Relaxed structures: P63/mmc Cd(0001) on P21/m HfSe3(001)

10 cells of Cd(0001) on 4 of HfSe3(001), with [1-100] along [100]; the film is strained by +4.1% and −0.1% in the plane and −4.5% along its normal. The learned potential PET-MAD placed the film on the substrate, for up to three pairs of terminations. DFT then relaxed up to 6 Å on each side of the interface, with the rest of the substrate held and the rest of the film rigid, and the same atoms of each slab alone.

The interface (Cd50Hf24Se72), relaxed in r2SCAN+rVV10:
146
Lattice="0 5.3766 0 -14.8921 0 0 0 0 51.84" pbc="T T F"
Se -13.968 2.143 6.645
Se -10.245 2.143 6.645
Se -6.521 2.143 6.645
Se -2.799 2.143 6.645
Se -13.96 5.163 6.624
Se -10.237 5.163 6.624
Se -6.514 5.163 6.624
Se -2.791 5.163 6.624
Hf -12.102 0.96 8.246
Hf -8.38 0.96 8.246
Hf -4.657 0.96 8.246
Hf -0.933 0.96 8.246
Se -12.1 3.65 9.235
Se -8.377 3.65 9.235
Se -4.654 3.65 9.235
Se -0.93 3.65 9.235
Se -13.963 0.956 10.216
Se -10.239 0.956 10.216
Se -6.516 0.956 10.216
Se -2.793 0.956 10.216
Hf -13.961 3.645 11.203
Hf -10.238 3.645 11.203
Hf -6.515 3.645 11.203
Hf -2.792 3.645 11.203
Se -12.1 2.452 12.8
Se -8.377 2.452 12.8
Se -4.654 2.452 12.8
Se -0.931 2.452 12.8
Se -12.1 4.816 12.832
Se -8.377 4.816 12.832
Se -4.654 4.816 12.832
Se -0.931 4.816 12.832
Se -13.961 1.014 16.043
Se -10.238 1.014 16.043
Se -6.515 1.014 16.043
Se -2.792 1.014 16.043
Se -13.961 3.378 16.075
Se -10.238 3.378 16.075
Se -6.515 3.378 16.075
Se -2.792 3.378 16.075
Hf -12.1 2.184 17.672
Hf -8.377 2.184 17.672
Hf -4.654 2.184 17.672
Hf -0.931 2.184 17.672
Se -12.1 4.875 18.651
Se -8.377 4.875 18.651
Se -4.654 4.875 18.651
Se -0.931 4.875 18.651
Se -13.961 2.185 19.639
Se -10.238 2.185 19.639
Se -6.515 2.185 19.639
Se -2.792 2.185 19.639
Hf -13.961 4.876 20.618
Hf -10.238 4.876 20.618
Hf -6.515 4.876 20.618
Hf -2.792 4.876 20.618
Se -12.1 0.67 22.247
Se -8.377 0.67 22.247
Se -4.654 0.67 22.247
Se -0.931 0.67 22.247
Se -12.1 3.683 22.215
Se -8.377 3.683 22.215
Se -4.654 3.683 22.215
Se -0.931 3.683 22.215
Se -13.961 2.244 25.458
Se -10.238 2.244 25.458
Se -6.515 2.244 25.458
Se -2.792 2.244 25.458
Se -13.961 4.609 25.49
Se -10.238 4.609 25.49
Se -6.515 4.609 25.49
Se -2.792 4.609 25.49
Hf -12.1 3.415 27.088
Hf -8.377 3.415 27.088
Hf -4.654 3.415 27.088
Hf -0.931 3.415 27.088
Se -12.1 0.724 28.095
Se -8.377 0.728 28.097
Se -4.654 0.731 28.095
Se -0.931 0.728 28.097
Se -13.961 3.413 29.036
Se -10.239 3.413 29.036
Se -6.515 3.416 29.037
Se -2.793 3.416 29.037
Hf -13.96 0.732 30.077
Hf -10.24 0.732 30.077
Hf -6.513 0.723 30.077
Hf -2.794 0.724 30.077
Se -12.099 2.038 31.608
Se -8.357 2.058 31.586
Se -4.654 2.069 31.571
Se -0.951 2.057 31.587
Se -12.1 4.76 31.569
Se -8.397 4.773 31.588
Se -4.653 4.792 31.61
Se -0.911 4.772 31.586
Cd -7.632 2.118 34.444
Cd -4.669 2.108 34.431
Cd -1.704 2.119 34.447
Cd -12.115 4.836 34.426
Cd -9.15 4.816 34.443
Cd -0.186 4.819 34.44
Cd -13.61 2.134 34.64
Cd -10.618 2.135 34.634
Cd -6.163 4.787 34.642
Cd -3.173 4.788 34.632
Cd -7.665 0.321 37.34
Cd -4.669 0.326 37.328
Cd -1.675 0.321 37.342
Cd -12.116 3.019 37.328
Cd -9.122 3.011 37.349
Cd -0.217 3.012 37.342
Cd -13.6 0.316 37.423
Cd -10.633 0.316 37.415
Cd -6.154 3 37.419
Cd -3.186 3 37.417
Cd -13.604 2.152 40.079
Cd -10.626 2.152 40.079
Cd -7.647 2.152 40.079
Cd -4.669 2.152 40.079
Cd -1.69 2.152 40.079
Cd -12.115 4.84 40.079
Cd -9.137 4.84 40.079
Cd -6.158 4.84 40.079
Cd -3.18 4.84 40.079
Cd -0.201 4.84 40.079
Cd -13.607 0.32 42.689
Cd -10.629 0.32 42.689
Cd -7.65 0.32 42.689
Cd -4.672 0.32 42.689
Cd -1.694 0.32 42.689
Cd -12.118 3.008 42.689
Cd -9.14 3.008 42.689
Cd -6.161 3.008 42.689
Cd -3.183 3.008 42.689
Cd -0.204 3.008 42.689
Cd -13.609 2.156 45.407
Cd -10.631 2.156 45.407
Cd -7.652 2.156 45.407
Cd -4.674 2.156 45.407
Cd -1.695 2.156 45.407
Cd -12.12 4.844 45.407
Cd -9.141 4.844 45.407
Cd -6.163 4.844 45.407
Cd -3.184 4.844 45.407
Cd -0.206 4.844 45.407

The strained slab of P63/mmc Cd(0001) alone (Cd50), relaxed in r2SCAN+rVV10:
50
Lattice="0 5.3766 0 -14.8921 0 0 0 0 24" pbc="T T F"
Cd -13.609 2.181 6.675
Cd -10.631 2.181 6.675
Cd -7.652 2.181 6.675
Cd -4.674 2.181 6.675
Cd -1.696 2.181 6.675
Cd -12.12 4.87 6.675
Cd -9.142 4.87 6.675
Cd -6.163 4.87 6.675
Cd -3.185 4.87 6.675
Cd -0.206 4.87 6.675
Cd -13.607 0.347 9.392
Cd -10.629 0.347 9.392
Cd -7.651 0.347 9.392
Cd -4.672 0.347 9.392
Cd -1.694 0.347 9.392
Cd -12.118 3.035 9.392
Cd -9.14 3.035 9.392
Cd -6.161 3.035 9.392
Cd -3.183 3.035 9.392
Cd -0.204 3.035 9.392
Cd -13.604 2.177 11.997
Cd -10.626 2.177 11.997
Cd -7.647 2.177 11.997
Cd -4.669 2.177 11.997
Cd -1.69 2.177 11.997
Cd -12.115 4.865 11.997
Cd -9.136 4.865 11.997
Cd -6.158 4.865 11.997
Cd -3.18 4.865 11.997
Cd -0.201 4.865 11.997
Cd -13.607 0.345 14.608
Cd -10.629 0.345 14.608
Cd -7.65 0.345 14.608
Cd -4.672 0.345 14.608
Cd -1.694 0.345 14.608
Cd -12.118 3.033 14.608
Cd -9.139 3.033 14.608
Cd -6.161 3.033 14.608
Cd -3.183 3.033 14.608
Cd -0.204 3.033 14.608
Cd -13.609 2.181 17.325
Cd -10.63 2.181 17.325
Cd -7.652 2.181 17.325
Cd -4.674 2.181 17.325
Cd -1.695 2.181 17.325
Cd -12.12 4.87 17.325
Cd -9.141 4.87 17.325
Cd -6.163 4.87 17.325
Cd -3.184 4.87 17.325
Cd -0.206 4.87 17.325
